Relaxed crystal structures

Fe6GaSn (Fm-3m), relaxed in r2SCAN:
{"group": "Fm-3m", "cell": {"a": 7.472}, "sites": [["Fe", "24d", 0, 0.25, 0.25], ["Sn", "4a", 0, 0, 0], ["Ga", "4b", 0.5, 0.5, 0.5]]}

Fe6GaSn (Fm-3m), relaxed in PBE:
{"group": "Fm-3m", "cell": {"a": 7.466}, "sites": [["Fe", "24d", 0, 0.25, 0.25], ["Sn", "4a", 0, 0, 0], ["Ga", "4b", 0.5, 0.5, 0.5]]}

Fe6NiSn (R-3m), relaxed in r2SCAN:
{"group": "R-3m", "cell": {"a": 8.383, "c": 5.04}, "sites": [["Sn", "3a", 0, 0, 0], ["Ni", "3b", 0, 0, 0.5], ["Fe", "9e", 0.5, 0, 0], ["Fe", "9d", 0.5, 0, 0.5]]}
